Relaxed structures: amorphous SiO2/HfO2 with an oxide layer of 75% Ba and 25% Sm

Each slab has the added oxide between SiO2 below and HfO2 above. Learned potentials melted, quenched and relaxed it. DFT then relaxed only its middle, for up to 12 steps.

A slab (Ba6Hf24O105Si24Sm2), relaxed in r2SCAN:
161
Lattice="10.5 0 0 0 10.5 0 0 0 30" pbc="T T F"
O 2.121 7.28 5.436
O 0.8 4.905 5.452
O 3.674 9.359 5.741
O 4.831 1.484 5.845
O 0.813 2.128 5.797
O 10.127 7.461 5.807
O 3.021 3.514 5.913
Si 0.868 6.426 6.02
O 6.137 9.443 6.076
Si 1.425 3.586 6.2
O 0.05 10.174 6.21
Si 4.831 10.38 6.319
Si 3.241 7.932 6.408
Si 4.372 2.923 6.601
O 5.405 4.219 6.586
O 4.287 6.705 6.592
O 6.742 6.724 6.829
Si 9.913 8.779 6.76
Si 0.687 0.964 6.947
O 8.355 8.876 6.99
Si 6.857 8.357 7.072
Si 5.452 5.758 7.199
O 1.055 6.288 7.638
O 2.126 0.716 7.69
O 1.073 3.748 7.776
O 2.691 8.242 7.925
O 4.603 10.493 7.912
O 4.023 2.496 8.144
O 7.403 3.241 8.061
O 10.264 1.556 8.171
O 0.096 8.623 8.223
Si 3.498 0.993 8.542
Si 1.317 7.613 8.528
O 6.269 8.581 8.558
O 5.309 5.519 8.806
Si 0.381 2.865 8.93
Si 7.931 3.393 9.486
O 9.625 3.637 9.624
O 3.302 0.658 10.102
O 1.387 7.218 10.114
Si 6.417 8.784 10.107
O 1.462 2.749 10.155
O 3.977 7.107 10.242
Si 5.298 6.149 10.266
O 7.703 9.683 10.448
O 7.573 2.017 10.476
O 7.548 4.632 10.505
O 6.52 7.23 10.696
O 5.179 9.468 10.839
Si 2.669 7.418 11.133
Si 7.891 0.621 11.197
Sm 9.426 5.772 11.218
Si 3.791 10.164 11.267
O 9.453 0.621 11.588
O 5.025 5.197 11.566
O 2.726 8.976 11.589
Si 1.475 3.186 11.735
O 0.453 4.381 12.057
O 2.951 3.702 12.269
O 2.743 6.361 12.372
O 6.869 0.59 12.494
O 4.15 0.517 12.583
O 1.151 1.823 12.596
O 10.261 7.647 12.598
Si 3.759 5.068 12.659
Si 10.21 1.101 12.937
Ba 7.001 3.435 12.851
O 8.394 5.512 13.09
Si 5.541 0.564 13.465
Ba 6.575 7.179 13.476
O 9.318 2.129 13.782
O 0.052 10.213 13.757
Si 10.069 8.621 13.851
O 4.465 5.098 14.085
O 5.555 9.643 14.274
O 5.473 1.85 14.379
O 8.544 8.574 14.432
Ba 0.047 5.347 14.53
O 0.434 8.006 15.163
O 3.616 8.355 15.544
Ba 3.324 1.963 15.81
Si 5.037 9.11 15.753
O 6.123 7.95 16.117
Ba 9.998 1.641 16.158
O 1.305 3.67 16.252
O 8.602 5.85 16.492
Hf 1.883 8.262 16.523
Sm 8.365 8.146 16.625
O 1.614 10.352 16.68
O 4.888 10.39 16.73
Ba 4.893 5.661 16.977
O 2.154 6.316 17.067
O 8.937 10.191 17.216
Hf 1.463 4.637 17.943
O 9.919 3.48 18.144
O 3.351 3.89 18.189
O 0.457 8.473 18.207
O 6.825 4.111 18.301
Hf 8.586 5.083 18.294
O 3.212 8.891 18.36
O 6.726 1.273 18.459
O 6.733 9.231 18.564
Hf 1.566 10.311 18.689
Hf 5.051 0.078 18.78
O 3.092 1.134 18.788
O 10.473 5.821 18.83
Hf 8.334 0.099 19.01
O 10.474 0.94 19.107
O 8.22 6.917 19.156
O 5.09 6.851 19.495
Hf 3.494 2.884 19.934
Hf 6.709 2.854 19.892
Hf 0.09 7.509 19.909
Hf 10.072 2.732 20.009
Hf 3.397 7.806 20.034
Hf 6.721 7.89 20.017
O 5.063 1.578 20.185
O 1.503 3.567 20.161
O 1.856 6.623 20.184
O 8.378 1.642 20.329
O 8.552 4.151 20.409
O 8.592 9.172 20.447
O 5.048 4.066 20.484
O 1.569 9.233 20.467
O 4.99 9.305 20.462
O 3.302 2.86 22.086
O 6.799 2.861 22.088
O 10.301 2.856 22.09
O 3.301 8.108 22.102
O 6.8 8.109 22.102
O 10.3 8.105 22.1
O 3.302 0.134 22.289
O 6.804 0.134 22.291
O 10.302 0.129 22.294
O 3.301 5.386 22.287
O 6.806 5.386 22.291
O 10.303 5.384 22.287
Hf 1.552 4.271 22.572
Hf 5.052 4.274 22.572
Hf 8.554 4.272 22.575
Hf 1.553 9.52 22.585
Hf 5.052 9.521 22.585
Hf 8.551 9.519 22.587
Hf 3.303 1.61 23.671
Hf 6.802 1.61 23.672
Hf 10.303 1.605 23.674
Hf 3.302 6.853 23.681
Hf 6.804 6.855 23.683
Hf 10.304 6.852 23.681
O 1.555 2.9 24.042
O 5.048 2.902 24.043
O 8.548 2.898 24.044
O 1.553 0.462 24.104
O 5.053 0.463 24.102
O 8.552 0.46 24.107
O 1.551 5.706 24.102
O 5.052 5.707 24.101
O 8.557 5.705 24.105
O 1.552 8.147 24.057
O 5.051 8.147 24.057
O 8.547 8.146 24.058

A slab (Ba6Hf24O105Si24Sm2), relaxed in r2SCAN:
161
Lattice="10.5 0 0 0 10.5 0 0 0 30" pbc="T T F"
O 8.537 1.519 5.467
O 7.627 9.33 5.503
O 7.318 6.586 5.569
O 8.149 4.062 5.742
O 9.685 7.836 5.699
O 0.241 3.421 5.81
O 1.026 5.926 5.973
Si 9.214 2.897 6.126
O 5.529 4.662 6.114
Si 8.112 7.9 6.133
Si 7.677 0.293 6.198
Si 7.079 5.138 6.303
O 2.837 4.144 6.361
O 6.146 0.677 6.631
Si 1.261 4.443 6.611
Si 0.442 7.311 6.552
O 1.574 8.473 6.818
Si 4.309 4.074 7.04
O 4.557 2.524 7.352
O 8.451 0.153 7.615
O 9.367 2.627 7.724
O 7.882 7.853 7.754
O 7.405 5.312 7.895
Si 5.653 1.527 7.95
O 10.353 6.924 8.003
O 3.285 7.091 8.115
O 0.984 4.418 8.231
Si 2.449 8.462 8.201
Si 8.473 1.536 8.484
O 4.376 4.827 8.474
O 3.362 9.729 8.549
O 7.002 2.208 8.554
Si 7.291 6.694 8.743
O 5.745 7.101 8.892
Si 4.351 6.326 9.05
O 5.104 0.838 9.307
Si 0.137 7.53 9.489
O 1.49 8.404 9.487
Si 3.742 0.118 9.827
O 9.206 0.972 9.815
Si 0.699 4.569 9.823
O 2.628 1.248 10.108
O 7.915 6.527 10.209
O 9.63 8.596 10.164
O 0.521 6.163 10.312
O 9.838 3.908 10.409
O 1.957 3.823 10.515
O 3.773 6.212 10.542
Si 9.027 10.064 10.709
O 4.112 9.74 11.115
O 7.514 9.936 11.05
Si 2.352 2.413 11.215
Si 7.45 6.263 11.756
Ba 6.375 1.436 12.012
O 3.727 2.6 12.042
Si 9.425 3.999 12.012
O 5.872 6.289 11.972
O 10.022 10.395 11.997
O 7.972 4.773 12.095
Si 4.266 6.228 12.086
O 1.156 1.945 12.169
O 9.089 2.424 12.431
O 8.05 7.457 12.708
O 3.637 7.61 12.684
Si 4.199 9.162 12.664
Si 10.296 1.319 12.758
O 10.468 4.745 12.933
O 3.769 5.014 12.984
Ba 0.436 7.369 13.03
O 5.806 9.136 12.958
Si 3.973 3.435 13.502
Si 7.121 8.506 13.678
O 3.425 10.073 13.66
O 5.489 3.069 13.865
O 8.064 9.757 14.127
O 10.386 1.157 14.345
O 2.879 3.049 14.584
O 6.683 7.634 14.941
O 10.386 6.516 15.354
Ba 0.662 3.963 15.515
O 0.467 9.158 15.474
Ba 2.41 0.575 15.647
Hf 9.318 10.296 15.614
O 2.392 5.8 16.21
Sm 8.387 6.769 16.21
Ba 6.144 2.864 16.407
Hf 1.468 7.496 16.427
O 8.631 1.392 16.621
O 2.97 8.732 16.843
O 8.424 8.953 16.832
O 7.73 4.885 17.024
Ba 5.582 9.199 16.983
O 4.414 1.033 17.278
O 1.965 3.107 18.269
Sm 3.042 5.165 18.332
O 4.65 3.554 18.409
O 1.444 7.211 18.377
O 9.838 3.429 18.513
O 9.327 6.761 18.505
O 4.317 7.054 18.48
O 10.096 10.404 18.575
Hf 8.727 1.548 18.686
O 7.414 0.09 18.943
Hf 3.409 1.79 18.855
Hf 8.394 4.857 18.912
O 6.814 7.875 18.928
Hf 8.472 8.932 18.907
O 2.416 10.472 18.858
Hf 2.951 8.564 19.033
O 7.315 2.968 19.132
Hf 0.658 3.411 20.096
O 1.559 5.227 20.052
O 6.842 5.338 20.055
Hf 0.285 6.865 20.12
Hf 5.508 6.947 20.117
Hf 0.784 0.055 20.239
Hf 5.654 3.589 20.164
O 1.517 8.593 20.433
O 9.727 1.658 20.524
O 1.805 1.785 20.452
O 4.521 1.912 20.502
O 4.356 5.201 20.545
O 4.309 8.582 20.537
O 9.612 5.135 20.607
O 9.492 8.584 20.593
O 5.554 3.442 22.235
O 5.552 6.946 22.237
O 5.551 10.453 22.233
O 0.306 3.437 22.256
O 0.305 6.941 22.259
O 0.306 10.444 22.257
O 3.025 3.444 22.439
O 8.279 3.439 22.443
O 3.022 6.946 22.435
O 8.279 6.942 22.446
O 3.022 10.445 22.437
O 8.279 10.441 22.441
Hf 4.142 1.695 22.718
Hf 9.397 1.69 22.738
Hf 4.14 5.195 22.719
Hf 9.394 5.19 22.74
Hf 4.139 8.697 22.716
Hf 9.395 8.693 22.74
Hf 1.561 3.441 23.838
Hf 6.802 3.44 23.824
Hf 1.561 6.943 23.838
Hf 6.802 6.943 23.825
Hf 1.561 10.443 23.838
Hf 6.802 10.444 23.822
O 0.266 1.694 24.215
O 5.51 1.699 24.194
O 0.264 5.192 24.215
O 5.509 5.197 24.192
O 0.265 8.694 24.215
O 5.51 8.702 24.188
O 2.71 1.692 24.255
O 7.952 1.689 24.257
O 2.708 5.194 24.253
O 7.948 5.19 24.256
O 2.709 8.693 24.254
O 7.949 8.693 24.258

A slab (Ba6Hf24O105Si24Sm2), relaxed in r2SCAN:
161
Lattice="10.5 0 0 0 10.5 0 0 0 30" pbc="T T F"
O 0.289 7.352 5.478
O 8.168 8.371 5.477
O 7.539 0.433 5.636
O 5.524 9.154 5.608
O 8.546 5.795 5.686
O 2.95 8.216 5.683
O 7.878 3.098 6.012
Si 9.219 7.242 6.011
Si 7.068 9.426 6.078
O 3.415 0.221 6.339
Si 4.06 9.236 6.338
O 9.895 1.526 6.405
O 10.325 4.081 6.383
Si 1.636 7.568 6.404
Si 8.265 1.59 6.513
O 1.94 2.366 6.532
Si 8.732 4.411 6.505
Si 0.412 2.685 6.948
O 2.099 6.208 7.177
Si 2.875 1.327 7.382
O 9.375 7.399 7.628
O 1.203 8.597 7.594
O 7.112 9.356 7.71
O 4.313 8.902 7.889
O 4.19 2.051 8.028
O 8.316 4.594 8.049
O 7.849 1.303 8.092
O 9.588 9.929 8.342
Si 10.303 8.498 8.392
O 1.874 0.763 8.572
O 0.317 2.795 8.577
O 5.764 4.244 8.577
O 3.12 4.274 8.602
Si 2.657 5.803 8.652
Si 8.041 10.284 8.678
Si 4.426 3.384 8.931
O 3.954 6.67 9.108
Si 7.2 4.442 9.245
Si 4.442 8.203 9.328
Si 1.053 1.747 9.598
O 1.665 6.039 9.838
O 5.991 8.177 9.803
O 10.339 8.023 9.928
O 7.142 5.814 10.063
O 7.69 10.081 10.203
O 7.678 3.348 10.362
Ba 10.17 5.035 10.413
O 1.845 2.797 10.493
O 3.634 8.957 10.471
O 4.376 3.057 10.553
O 0.157 0.934 10.677
Si 6.88 8.878 10.952
Si 0.045 8.203 11.542
Si 3.049 3.025 11.585
Si 6.943 6.224 11.65
O 7.766 7.657 11.623
O 1.334 9.337 11.808
Si 0.193 0.011 12
Si 8.001 3.462 11.998
O 9.488 9.412 12.009
Ba 3.032 6.738 12.141
O 6.077 9.569 12.128
Sm 3.962 10.289 12.238
O 9.519 3.13 12.284
O 0.255 6.833 12.253
O 2.651 4.298 12.448
O 7.814 5.049 12.392
O 5.586 6.475 12.4
O 3.012 1.741 12.557
O 6.916 2.586 12.811
O 0.161 0.575 13.533
O 3.45 9.025 13.941
O 5.479 0.738 14.027
Si 6.771 1.662 14.122
Ba 0.691 3.413 14.111
O 8.201 0.842 14.367
Ba 6.586 8.579 14.39
Si 9.57 10.401 14.614
O 9.151 8.898 14.887
O 3.567 6.818 15.35
Si 2.986 8.371 15.329
O 6.721 2.488 15.548
O 1.407 8.116 15.626
Ba 4.141 1.342 16.049
O 10.061 0.458 16.073
O 0.468 5.267 16.137
O 9.515 3.08 16.262
O 3.644 9.249 16.547
Hf 2.181 6.039 16.614
O 6.816 10.398 16.597
Hf 8.298 1.487 16.668
O 3.018 4.029 16.68
Ba 6.543 4.647 17.106
Sm 10.429 8.911 17.302
Hf 10.176 4.183 17.754
O 1.956 7.565 18.008
O 8.747 5.452 18.135
O 4.447 5.829 18.154
O 8.689 0.193 18.329
O 4.746 0.32 18.341
O 7.913 2.647 18.329
O 1.556 10.361 18.296
O 7.886 8.081 18.448
Hf 6.751 9.712 18.415
O 1.475 5.077 18.502
Hf 3.395 4.145 18.648
Hf 3.287 9.222 18.618
O 5.151 3.104 18.74
O 5.248 8.415 18.929
O 10.475 2.529 19.13
O 10.303 7.855 19.45
O 2.876 2.507 19.703
Hf 8.606 6.667 19.738
Hf 1.362 1.159 19.821
Hf 8.671 1.52 19.813
Hf 4.753 1.525 19.874
Hf 1.384 6.688 19.863
Hf 4.828 6.735 19.908
O 6.721 0.519 20.183
O 3.082 7.907 20.177
O 6.689 5.88 20.257
O 3.198 0.112 20.367
O 3.253 5.35 20.393
O 10.191 5.476 20.416
O 10.17 0.282 20.46
O 1.442 1.442 22.012
O 4.938 1.439 22.011
O 8.441 1.437 22.011
O 1.434 6.69 22.007
O 4.941 6.688 22.009
O 8.443 6.687 22.009
O 1.439 4.164 22.202
O 4.941 4.162 22.202
O 8.441 4.159 22.198
O 1.441 9.416 22.203
O 4.94 9.412 22.201
O 8.441 9.412 22.2
Hf 3.191 0.033 22.495
Hf 6.691 0.03 22.493
Hf 10.191 0.032 22.494
Hf 3.19 5.28 22.49
Hf 6.692 5.279 22.491
Hf 10.189 5.282 22.491
Hf 1.44 2.696 23.595
Hf 4.94 2.695 23.594
Hf 8.441 2.695 23.593
Hf 1.439 7.944 23.591
Hf 4.94 7.945 23.59
Hf 8.441 7.944 23.592
O 3.191 1.405 23.967
O 6.69 1.403 23.963
O 10.191 1.404 23.966
O 3.19 3.846 24.02
O 6.692 3.845 24.021
O 10.188 3.846 24.02
O 3.186 6.655 23.958
O 6.692 6.653 23.961
O 10.19 6.653 23.965
O 3.191 9.095 24.02
O 6.689 9.094 24.02
O 10.189 9.095 24.021

A slab (Ba6Hf24O105Si24Sm2), relaxed in r2SCAN:
161
Lattice="10.5 0 0 0 10.5 0 0 0 30" pbc="T T F"
O 8.62 4.161 5.367
O 0.747 5.16 5.525
O 5.714 4.137 5.559
O 2.702 7.331 5.652
O 5.277 7.773 5.838
O 3.892 2.138 5.987
Si 7.195 4.681 6.037
O 7.341 6.293 5.976
Si 10.064 4.243 6.186
Si 2.022 5.938 6.242
O 3.81 9.864 6.164
O 3.202 4.806 6.275
Si 4.367 3.67 6.409
Si 3.845 8.242 6.406
O 0.061 2.708 6.535
O 7.486 8.92 6.625
Si 6.628 7.547 6.692
O 9.301 0.423 6.805
Si 3.911 0.792 6.945
O 9.757 8.275 7.538
Si 8.727 9.537 7.456
O 7.202 4.192 7.575
O 9.688 4.899 7.638
O 1.394 6.51 7.624
Si 9.943 1.676 7.66
O 5.21 1.019 7.941
O 2.667 0.768 7.955
O 4.679 3.568 7.999
O 3.847 7.892 8.01
O 6.277 7.185 8.259
Si 0.535 7.675 8.345
Si 8.517 4.153 8.495
O 8.979 2.593 8.611
O 1.433 8.998 8.588
O 0.371 0.977 8.791
Si 5.148 2.332 8.927
O 8.257 10.079 8.906
Si 1.675 0.043 8.992
Si 4.896 7.31 9.117
O 4.087 5.96 9.61
O 6.467 2.851 9.731
O 8.383 5.006 9.801
O 0.05 7.126 9.792
O 4.147 1.853 10.091
O 2.168 0.037 10.53
O 5.239 8.106 10.471
Si 8.279 10.243 10.533
Si 3.485 5.54 11.071
O 9.772 10.085 11.116
O 7.678 1.144 11.218
O 3.302 3.941 11.235
O 7.439 9.067 11.203
Si 6.923 2.587 11.264
Si 0.414 6.766 11.321
Si 8.278 5.285 11.372
O 1.953 6.191 11.391
Si 4 2.534 11.544
O 7.189 6.455 11.497
Si 6.418 7.878 11.594
O 7.81 3.792 11.926
O 9.772 5.724 11.87
Si 2.46 0.134 12.125
O 5.541 2.514 12.176
O 4.411 6.066 12.219
O 0.449 8.076 12.294
O 3.047 1.64 12.48
Si 10.268 9.576 12.603
O 3.437 9.559 12.74
O 1.037 0.073 12.939
O 5.973 8.212 13.098
Sm 3.174 7.46 13.43
O 9.211 9.668 13.775
Ba 6.865 0.263 14.3
O 7.555 6.513 14.563
Si 6.25 7.403 14.595
O 4.758 6.846 14.898
O 1.744 7.341 15.118
O 2.013 4.143 15.422
Ba 1.566 1.69 15.487
O 6.444 8.721 15.579
Ba 9.011 8.036 16.119
Hf 1.639 5.796 16.329
Ba 4.719 3.954 16.53
Ba 8.636 3.846 16.577
O 6.813 1.489 16.656
Ba 3.999 8.578 16.746
O 10.262 5.944 16.991
O 3.427 1.368 17.088
O 10.32 1.809 17.216
O 6.732 5.335 17.196
O 3.367 6.06 17.19
O 8.575 10.135 18.41
Hf 6.803 0.783 18.478
O 1.631 7.563 18.643
O 8.48 7.232 18.662
O 5.063 10.036 18.67
O 5.03 7.386 18.78
O 1.565 10.462 18.832
Hf 10.124 0.909 18.926
O 1.526 4.946 18.864
Hf 3.497 0.9 18.989
O 4.847 4.839 19.004
O 8.722 4.768 18.956
Hf 6.758 6.032 19.009
Hf 10.278 6.248 19.09
Hf 3.279 6.298 19.226
O 5.382 2.053 19.292
O 8.179 2.006 19.353
O 3.036 2.536 20.09
O 0.018 2.491 20.176
Sm 8.481 8.788 20.342
Hf 1.542 8.946 20.338
Hf 5.126 8.781 20.432
Hf 4.876 3.577 20.459
Hf 8.697 3.56 20.469
Hf 1.51 3.769 20.478
O 10.466 7.632 20.53
O 3.268 7.751 20.647
O 6.788 4.527 20.735
O 6.639 7.446 20.664
O 6.658 10.216 20.812
O 3.341 10.266 20.829
O 10.35 10.263 20.821
O 3.245 4.969 20.939
O 10.293 4.97 20.915
O 1.528 3.803 22.553
O 5.027 3.808 22.55
O 8.535 3.803 22.552
O 1.532 9.052 22.56
O 5.031 9.057 22.558
O 8.54 9.052 22.561
O 5.029 1.082 22.75
O 5.031 6.335 22.745
O 8.532 6.331 22.75
O 1.527 1.08 22.756
O 8.532 1.078 22.754
O 1.53 6.331 22.753
Hf 3.281 5.22 23.034
Hf 6.78 5.221 23.033
Hf 10.281 5.218 23.038
Hf 3.278 10.469 23.043
Hf 6.779 10.469 23.042
Hf 10.281 10.466 23.047
Hf 1.528 2.558 24.14
Hf 5.028 2.558 24.134
Hf 8.53 2.555 24.139
Hf 1.531 7.803 24.145
Hf 5.033 7.804 24.14
Hf 8.534 7.802 24.144
O 3.278 3.853 24.509
O 6.777 3.852 24.504
O 10.279 3.851 24.514
O 3.28 9.1 24.517
O 6.782 9.1 24.514
O 10.284 9.098 24.523
O 3.279 1.412 24.565
O 6.777 1.411 24.563
O 10.278 1.41 24.569
O 3.285 6.658 24.562
O 6.781 6.658 24.561
O 10.28 6.656 24.566

A slab (Ba6Hf24O105Si24Sm2), relaxed in r2SCAN:
161
Lattice="10.5 0 0 0 10.5 0 0 0 29" pbc="T T F"
O 6.755 5.609 5.013
O 3.919 6.022 5.003
O 9.316 6.219 5.021
O 10.026 8.776 5.02
O 8.464 3.611 5.188
O 1.366 6.71 5.186
O 8.96 0.891 5.402
Si 8.218 5.173 5.587
Si 10.4 7.28 5.588
O 2.693 2.35 5.7
Si 5.292 5.45 5.687
O 5.055 3.831 5.754
O 0.951 0.298 5.867
Si 9.948 10.167 5.87
Si 2.692 6.386 6.038
Si 8.991 2.382 6.107
O 4.995 1.237 6.395
Si 4.161 2.634 6.372
O 0.071 2.704 6.379
Si 1.38 1.749 6.466
O 3.12 7.67 6.932
O 5.299 9.043 7.006
O 2.547 5.173 7.131
O 5.401 6.365 7.054
O 8.339 5.241 7.206
O 10.437 7.407 7.218
O 9.418 9.768 7.368
Si 5.199 0.071 7.521
O 8.08 2.36 7.46
Si 4.609 7.704 7.589
O 3.86 3.095 7.894
O 1.715 1.569 8.029
O 6.625 0.3 8.228
Si 9.597 8.398 8.218
O 3.906 0.121 8.499
Si 3.162 4.442 8.459
O 8.208 7.57 8.487
Si 8.342 5.941 8.646
Si 7.368 1.653 8.743
O 4.26 5.417 9.115
Si 2.732 0.983 9.176
O 4.607 7.88 9.216
O 6.116 2.468 9.34
O 7.007 5.284 9.366
O 2.015 4.396 9.584
O 10.311 8.782 9.606
O 9.485 5.531 9.689
O 8.396 1.258 9.918
O 1.948 10.312 9.914
O 3.498 1.988 10.185
Si 4.386 6.598 10.186
Si 5.057 2.323 10.634
Si 0.698 9.671 10.658
Si 6.338 4.931 10.798
O 5.094 3.91 11.019
Si 2.012 5.096 11.07
O 3.017 6.577 11.055
Ba 6.13 9.259 11.113
O 0.803 6.137 11.203
O 5.645 6.394 11.166
O 10.425 0.434 11.294
Si 9.719 5.91 11.293
Si 8.877 0.891 11.45
O 5.586 1.286 11.698
O 1.278 8.711 11.81
O 7.38 4.443 11.878
O 8.855 7.048 11.932
O 2.472 4.165 12.21
O 8.106 10.225 12.182
O 9.84 4.584 12.323
Si 2.583 7.843 12.316
O 3.959 8.608 12.291
O 8.749 2.228 12.392
Si 8.522 3.784 12.79
O 2.088 7.095 13.623
Ba 6.827 0.958 14.155
O 8.132 3.98 14.328
Ba 9.936 7.703 14.315
Ba 1.603 4.12 14.483
O 9.732 2.037 15.539
O 5.105 10.053 15.534
O 8.306 9.531 15.63
Ba 3.21 8.287 15.689
O 10.191 5.39 15.901
O 6.13 2.315 16.141
O 0.728 9.418 16.117
Hf 9.03 3.797 16.18
O 2.493 5.672 16.285
Hf 9.717 0.221 16.353
Sm 4.058 1.334 16.425
O 2.018 2.387 16.53
Ba 5.45 5.334 16.648
Sm 6.597 9.405 17.323
O 7.676 4.011 17.622
O 8.122 0.849 17.688
Hf 1.12 5.761 17.668
O 5.136 7.662 17.696
O 2.897 10.331 17.788
O 4.777 3.45 17.93
O 10.255 3.858 17.936
O 10.388 7.495 17.991
O 5.377 0.608 18.142
O 0.162 0.513 18.181
Hf 6.542 2.306 18.214
O 2.398 7.319 18.333
Hf 1.26 2.443 18.36
Hf 1.327 9.119 18.471
O 2.134 4.337 18.777
O 8.136 9.172 19.163
O 7.961 5.896 19.465
Hf 4.114 7.594 19.479
Hf 3.961 0.287 19.614
Hf 9.104 0.561 19.58
O 2.773 1.979 19.564
Hf 9.002 4.188 19.602
Hf 9.165 7.463 19.611
O 7.972 2.349 19.729
Hf 3.874 3.804 19.654
O 4.725 5.687 19.889
O 10.474 5.685 20.021
O 2.713 9.191 19.974
O 5.282 9.192 20.042
O 5.285 2.248 20.088
O 10.481 2.228 20.06
O 0.017 9.245 20.069
O 4.059 0.466 21.705
O 9.309 0.471 21.702
O 4.063 3.967 21.705
O 9.312 3.972 21.704
O 4.065 7.472 21.708
O 9.316 7.464 21.705
O 1.334 0.466 21.898
O 6.584 0.467 21.901
O 1.338 3.967 21.9
O 6.588 3.968 21.899
O 1.343 7.466 21.899
O 6.59 7.465 21.901
Hf 0.22 2.217 22.186
Hf 5.47 2.217 22.189
Hf 0.222 5.717 22.189
Hf 5.474 5.716 22.189
Hf 0.223 9.215 22.185
Hf 5.471 9.215 22.19
Hf 2.805 0.465 23.287
Hf 8.055 0.467 23.287
Hf 2.805 3.964 23.289
Hf 8.057 3.967 23.288
Hf 2.809 7.465 23.29
Hf 8.059 7.465 23.289
O 1.656 2.214 23.715
O 4.097 2.216 23.657
O 6.907 2.218 23.716
O 9.347 2.219 23.655
O 1.659 5.717 23.719
O 4.1 5.714 23.658
O 6.91 5.716 23.718
O 9.351 5.716 23.661
O 1.658 9.214 23.714
O 4.1 9.217 23.663
O 6.909 9.215 23.715
O 9.349 9.219 23.653

A slab (Ba6Hf24O105Si24Sm2), relaxed in r2SCAN:
161
Lattice="10.5 0 0 0 10.5 0 0 0 30" pbc="T T F"
O 9.346 1.275 5.546
O 10.116 6.56 5.531
O 10.09 9.16 5.462
O 9.196 4.045 5.677
O 2.081 8.043 5.771
Si 0.441 7.893 6.043
O 7.469 5.895 6.211
Si 9.2 10.285 6.237
Si 9.087 5.543 6.322
O 7.614 9.796 6.334
O 4.703 9.292 6.361
O 5.853 1.203 6.528
Si 9.341 2.633 6.466
O 4.55 5.86 6.518
Si 3.198 8.731 6.843
Si 6.062 10.117 6.873
O 5.995 3.833 6.989
Si 6.083 5.442 6.985
O 8.076 2.392 7.446
O 0.166 2.857 7.368
O 2.293 9.936 7.437
Si 6.465 2.39 7.471
O 10.027 10.475 7.642
Si 3.392 6.002 7.719
O 0.282 7.858 7.684
O 1.754 5.787 7.786
O 9.614 5.577 7.899
O 3.493 7.612 7.996
Si 1.002 10.329 8.337
O 6.267 6.156 8.428
Si 0.398 6.431 8.495
O 6.15 9.936 8.489
O 3.85 4.76 8.689
O 1.461 1.271 8.918
Si 0.568 2.601 8.91
O 6.029 2.026 8.988
O 1.554 3.717 9.511
Si 5.795 0.519 9.595
O 0.99 9.522 9.805
O 9.895 2.22 9.975
Si 6.12 6.646 10.032
Si 2.958 4.375 10.052
O 0.169 6.483 10.052
O 4.373 0.441 10.298
O 6.888 8.097 10.395
O 6.972 0.267 10.688
O 4.694 6.714 10.661
Ba 7.641 2.934 10.803
O 7.044 5.51 10.832
O 3.941 3.444 10.931
O 2.378 5.532 11.031
Si 1.117 6.49 11.373
O 1.216 0.943 11.522
Si 10.456 1.869 11.549
Si 6.852 9.291 11.474
Si 1.347 9.664 11.469
O 1.696 7.942 11.644
Si 4.244 0.206 11.927
O 0.048 3.392 12.035
O 2.894 9.901 12.179
O 9.181 1.168 12.312
O 5.426 9.569 12.264
Si 4.41 3.304 12.508
Si 6.922 5.3 12.482
O 8.044 9.231 12.525
O 5.982 3.91 12.59
O 0.286 5.905 12.639
O 0.109 9.504 12.579
O 4.57 1.633 12.654
O 8.423 4.703 12.793
Si 10.035 4.52 13.1
Ba 3.975 7.378 13.131
Si 9.257 10.193 13.115
O 6.438 6.571 13.245
O 3.547 4.068 13.557
O 10.368 3.98 14.525
O 8.98 10.284 14.671
Ba 7.79 7.613 15.23
O 4.093 9.438 15.376
O 8.117 5.171 15.7
Ba 2.699 4.532 15.928
O 0.69 8.811 16.097
O 5.466 6.134 16.285
Hf 9.607 3.943 16.449
Ba 5.747 0.726 16.642
O 0.179 2.231 16.551
Hf 6.527 4.389 16.619
O 0.448 5.529 16.583
Hf 2.605 9.403 16.619
O 7.816 2.775 16.724
Sm 9.829 0.073 16.828
O 4.894 3.207 16.921
O 2.619 7.42 17.184
O 1.79 0.563 17.32
O 8.97 7.289 17.43
Hf 0.525 7.263 17.473
O 7.63 9.752 17.809
Sm 4.811 7.413 17.97
O 3.905 9.566 18.261
Hf 1.104 2.166 18.409
O 2.644 3.428 18.365
O 10.256 3.859 18.547
O 6.473 4.54 18.575
O 10.405 8.971 18.674
Hf 4.516 3.515 18.98
Hf 8.31 8.275 19.044
O 9.893 1.096 19.072
O 3.912 5.837 19.338
O 4.785 1.586 19.414
O 1.016 6.537 19.417
O 6.572 7.22 19.401
O 1.823 1.064 20.027
Hf 10.275 5.013 20.15
O 8.864 6.443 20.08
Hf 3.652 10.437 20.101
Ba 7.435 1.387 20.152
Hf 0.245 10.174 20.23
Hf 7.043 5.437 20.3
Hf 2.608 6.327 20.61
O 1.965 9.022 20.717
O 8.817 9.449 20.707
O 8.551 3.996 20.756
O 5.406 4.09 20.776
O 1.714 4.533 20.806
O 5.095 9.365 20.797
O 3.484 0.107 22.393
O 6.984 0.111 22.391
O 10.473 0.112 22.389
O 3.484 5.357 22.388
O 6.972 5.362 22.389
O 10.468 5.36 22.386
O 3.476 2.831 22.577
O 6.974 2.835 22.582
O 10.473 2.836 22.58
O 3.481 8.084 22.581
O 6.98 8.085 22.586
O 10.479 8.086 22.575
Hf 1.725 3.95 22.867
Hf 5.225 3.954 22.872
Hf 8.722 3.954 22.87
Hf 1.73 9.203 22.872
Hf 5.232 9.202 22.875
Hf 8.729 9.207 22.873
Hf 3.477 1.369 23.972
Hf 6.976 1.369 23.972
Hf 10.474 1.369 23.971
Hf 3.478 6.616 23.969
Hf 6.978 6.617 23.973
Hf 10.476 6.62 23.966
O 1.726 0.078 24.34
O 5.233 0.079 24.344
O 8.729 0.078 24.346
O 1.726 5.327 24.331
O 5.227 5.327 24.345
O 8.723 5.328 24.341
O 1.725 2.518 24.397
O 5.222 2.52 24.401
O 8.724 2.521 24.399
O 1.726 7.767 24.398
O 5.226 7.769 24.403
O 8.732 7.77 24.399
